Relaxed crystal structures

HfZr2O (C2/c), relaxed in LDA:
{"group": "C2/c", "cell": {"a": 9.54, "b": 5.534, "c": 6.015, "beta": 122.4}, "sites": [["Hf", "4e", 0, 0.9081, 0.25], ["Zr", "8f", 0.3301, 0.9182, 0.249], ["O", "4c", 0.25, 0.25, 0]]}
